Relaxed crystal structures

Ca2Zn (I4/mmm), relaxed in r2SCAN:
{"group": "I4/mmm", "cell": {"a": 3.7, "c": 13.219}, "sites": [["Zn", "2a", 0, 0, 0], ["Ca", "4e", 0, 0, 0.3661]]}

La2Ag (I4/mmm), relaxed in PBE:
{"group": "I4/mmm", "cell": {"a": 3.865, "c": 12.436}, "sites": [["Ag", "2a", 0, 0, 0], ["La", "4e", 0, 0, 0.3508]]}

Li2Zn (I4/mmm), relaxed in PBE:
{"group": "I4/mmm", "cell": {"a": 3.135, "c": 9.777}, "sites": [["Zn", "2a", 0, 0, 0], ["Li", "4e", 0, 0, 0.3425]]}

Ca2Cu (I4/mmm), relaxed in r2SCAN:
{"group": "I4/mmm", "cell": {"a": 3.598, "c": 13.15}, "sites": [["Cu", "2a", 0, 0, 0], ["Ca", "4e", 0, 0, 0.3696]]}

NaBa2 (I4/mmm), relaxed in PBE:
{"group": "I4/mmm", "cell": {"a": 4.523, "c": 16.552}, "sites": [["Na", "2a", 0, 0, 0], ["Ba", "4e", 0, 0, 0.3497]]}
